Relaxed crystal structures

SnN2 (Pa-3), relaxed in r2SCAN:
{"group": "Pa-3", "cell": {"a": 5.09}, "sites": [["Sn", "4a", 0, 0, 0], ["N", "8c", 0.416, 0.416, 0.416]]}
